Relaxed structures from a DFT study of CH2C(CH)CH2 adsorbed on Mo/N-terminated β-Mo2N(001)

They can include metastable forms and reference structures, such as a clean host or a free molecule. Learned potentials proposed many of the starting structures, and made any amorphous part.

A slab (C4H5Mo72N36), relaxed in rev-vdW-DF2 with the first 72 atoms held:
117
Lattice="12.0037 0 0 -3.0009 9.0027 0 0 0 25" pbc="T T F"
Mo 1.511 1.5 6
Mo 7.512 1.5 6
Mo -1.49 4.501 6
Mo 4.511 4.501 6
Mo 1.51 7.502 6
Mo 7.512 7.502 6
N 0.01 0 6.094
N 6.012 0 6.094
N 3.011 3.001 6.094
N 9.013 3.001 6.094
N 0.01 6.002 6.094
N 6.012 6.002 6.094
Mo 4.511 1.5 6.189
Mo 10.513 1.5 6.189
Mo 1.511 4.501 6.189
Mo 7.512 4.501 6.189
Mo -1.49 7.502 6.189
Mo 4.511 7.502 6.189
Mo 3.011 0 7.997
Mo 9.013 0 7.997
Mo 0.01 3.001 7.997
Mo 6.012 3.001 7.997
Mo 3.011 6.002 7.997
Mo 9.013 6.002 7.997
N 1.511 1.5 8.091
N 7.512 1.5 8.091
N -1.49 4.501 8.091
N 4.511 4.501 8.091
N 1.51 7.502 8.091
N 7.512 7.502 8.091
Mo 0.01 0 8.185
Mo 6.012 0 8.185
Mo 3.011 3.001 8.185
Mo 9.013 3.001 8.185
Mo 0.01 6.002 8.185
Mo 6.012 6.002 8.185
Mo 4.511 1.5 9.993
Mo 10.513 1.5 9.993
Mo 1.511 4.501 9.993
Mo 7.512 4.501 9.993
Mo -1.49 7.502 9.993
Mo 4.511 7.502 9.993
N 3.011 0 10.088
N 9.013 0 10.088
N 0.01 3.001 10.088
N 6.012 3.001 10.088
N 3.011 6.002 10.088
N 9.013 6.002 10.088
Mo 1.511 1.5 10.182
Mo 7.512 1.5 10.182
Mo -1.49 4.501 10.182
Mo 4.511 4.501 10.182
Mo 1.51 7.502 10.182
Mo 7.512 7.502 10.182
Mo 0.01 0 11.99
Mo 6.012 0 11.99
Mo 3.011 3.001 11.99
Mo 9.013 3.001 11.99
Mo 0.01 6.002 11.99
Mo 6.012 6.002 11.99
N 4.511 1.5 12.084
N 10.513 1.5 12.084
N 1.511 4.501 12.084
N 7.512 4.501 12.084
N -1.49 7.502 12.084
N 4.511 7.502 12.084
Mo 3.011 0 12.178
Mo 9.013 0 12.178
Mo 0.01 3.001 12.178
Mo 6.012 3.001 12.178
Mo 3.011 6.002 12.178
Mo 9.013 6.002 12.178
N 6.013 5.988 14.024
N 5.997 0.013 14.056
N 2.997 3.019 14.059
N 9.012 2.994 14.059
N 0.007 6.008 14.061
Mo 7.492 7.483 14.127
N -2.995 9.002 14.053
Mo 1.494 1.512 14.157
Mo 7.479 1.497 14.166
Mo -1.489 4.495 14.16
Mo 1.458 4.461 14.244
Mo 4.53 4.527 14.177
Mo 1.514 7.523 14.155
Mo 4.521 7.492 14.21
Mo 4.521 1.529 14.252
Mo 10.531 1.507 14.264
Mo 7.498 4.488 14.284
Mo -1.49 7.497 14.261
Mo 0.078 0.013 16.047
Mo 3.006 0.01 15.978
Mo 0.01 3.002 15.976
Mo 2.999 2.975 16.05
Mo 6.004 2.969 16.005
Mo 9.017 3.022 16.046
Mo 3.037 6.045 16.021
Mo 9.021 6.001 15.975
Mo 6.022 8.987 16.049
Mo -0.014 5.974 16.054
Mo 3.114 8.871 16.116
Mo 5.924 6.089 16.167
N 7.59 7.497 16.223
N 7.51 1.529 16.308
N 4.504 4.463 16.299
N 1.424 7.518 16.28
N 1.508 1.522 16.36
N -1.488 4.476 16.354
C 4.002 7.439 17.457
H 3.31 6.634 17.954
C 5.312 7.451 18.092
C 5.98 8.745 18.247
C 5.946 6.193 18.41
H 8.324 0.53 18.629
H 5.281 5.379 18.72
H 6.942 8.704 18.77
H 6.894 6.234 18.955

A slab (C4H5Mo72N36), relaxed in rev-vdW-DF2 with the first 72 atoms held:
117
Lattice="12.0037 0 0 -3.0009 9.0027 0 0 0 25" pbc="T T F"
Mo 1.511 1.5 6
Mo 7.512 1.5 6
Mo -1.49 4.501 6
Mo 4.511 4.501 6
Mo 1.51 7.502 6
Mo 7.512 7.502 6
N 0.01 0 6.094
N 6.012 0 6.094
N 3.011 3.001 6.094
N 9.013 3.001 6.094
N 0.01 6.002 6.094
N 6.012 6.002 6.094
Mo 4.511 1.5 6.189
Mo 10.513 1.5 6.189
Mo 1.511 4.501 6.189
Mo 7.512 4.501 6.189
Mo -1.49 7.502 6.189
Mo 4.511 7.502 6.189
Mo 3.011 0 7.997
Mo 9.013 0 7.997
Mo 0.01 3.001 7.997
Mo 6.012 3.001 7.997
Mo 3.011 6.002 7.997
Mo 9.013 6.002 7.997
N 1.511 1.5 8.091
N 7.512 1.5 8.091
N -1.49 4.501 8.091
N 4.511 4.501 8.091
N 1.51 7.502 8.091
N 7.512 7.502 8.091
Mo 0.01 0 8.185
Mo 6.012 0 8.185
Mo 3.011 3.001 8.185
Mo 9.013 3.001 8.185
Mo 0.01 6.002 8.185
Mo 6.012 6.002 8.185
Mo 4.511 1.5 9.993
Mo 10.513 1.5 9.993
Mo 1.511 4.501 9.993
Mo 7.512 4.501 9.993
Mo -1.49 7.502 9.993
Mo 4.511 7.502 9.993
N 3.011 0 10.088
N 9.013 0 10.088
N 0.01 3.001 10.088
N 6.012 3.001 10.088
N 3.011 6.002 10.088
N 9.013 6.002 10.088
Mo 1.511 1.5 10.182
Mo 7.512 1.5 10.182
Mo -1.49 4.501 10.182
Mo 4.511 4.501 10.182
Mo 1.51 7.502 10.182
Mo 7.512 7.502 10.182
Mo 0.01 0 11.99
Mo 6.012 0 11.99
Mo 3.011 3.001 11.99
Mo 9.013 3.001 11.99
Mo 0.01 6.002 11.99
Mo 6.012 6.002 11.99
N 4.511 1.5 12.084
N 10.513 1.5 12.084
N 1.511 4.501 12.084
N 7.512 4.501 12.084
N -1.49 7.502 12.084
N 4.511 7.502 12.084
Mo 3.011 0 12.178
Mo 9.013 0 12.178
Mo 0.01 3.001 12.178
Mo 6.012 3.001 12.178
Mo 3.011 6.002 12.178
Mo 9.013 6.002 12.178
N 3.012 8.989 14.023
N 0.007 0.006 14.061
Mo 7.492 1.481 14.127
N 2.996 3.014 14.056
N 9.009 3 14.053
N -0.004 6.019 14.059
N 6.012 5.995 14.059
Mo 1.514 1.521 14.155
Mo 4.521 1.49 14.21
Mo 4.478 4.498 14.166
Mo 10.496 4.513 14.157
Mo -1.542 7.462 14.244
Mo 1.529 7.529 14.177
Mo 7.514 7.496 14.16
Mo 10.513 1.494 14.261
Mo 1.52 4.53 14.252
Mo 7.53 4.508 14.264
Mo 4.498 7.489 14.284
Mo 3.039 0.043 16.022
Mo 0.005 3.011 15.979
Mo 6.022 2.985 16.049
Mo 9.081 3.014 16.047
Mo -0.002 5.976 16.05
Mo 3.003 5.969 16.005
Mo 6.017 6.023 16.046
Mo 9.013 6.003 15.975
Mo 6.021 9.002 15.976
Mo 3.113 2.868 16.116
Mo 8.989 8.974 16.054
Mo 5.925 0.088 16.167
N 7.59 1.495 16.223
N 1.423 1.516 16.28
N 4.509 4.529 16.308
N 1.503 7.463 16.299
N -1.493 4.522 16.36
N 7.515 7.477 16.354
C 4.004 1.437 17.458
H 3.314 0.63 17.957
C 5.314 1.45 18.092
C 5.981 2.744 18.247
C 5.95 0.193 18.41
H 5.325 3.535 18.627
H 2.286 8.381 18.722
H 6.943 2.703 18.77
H 6.898 0.237 18.953
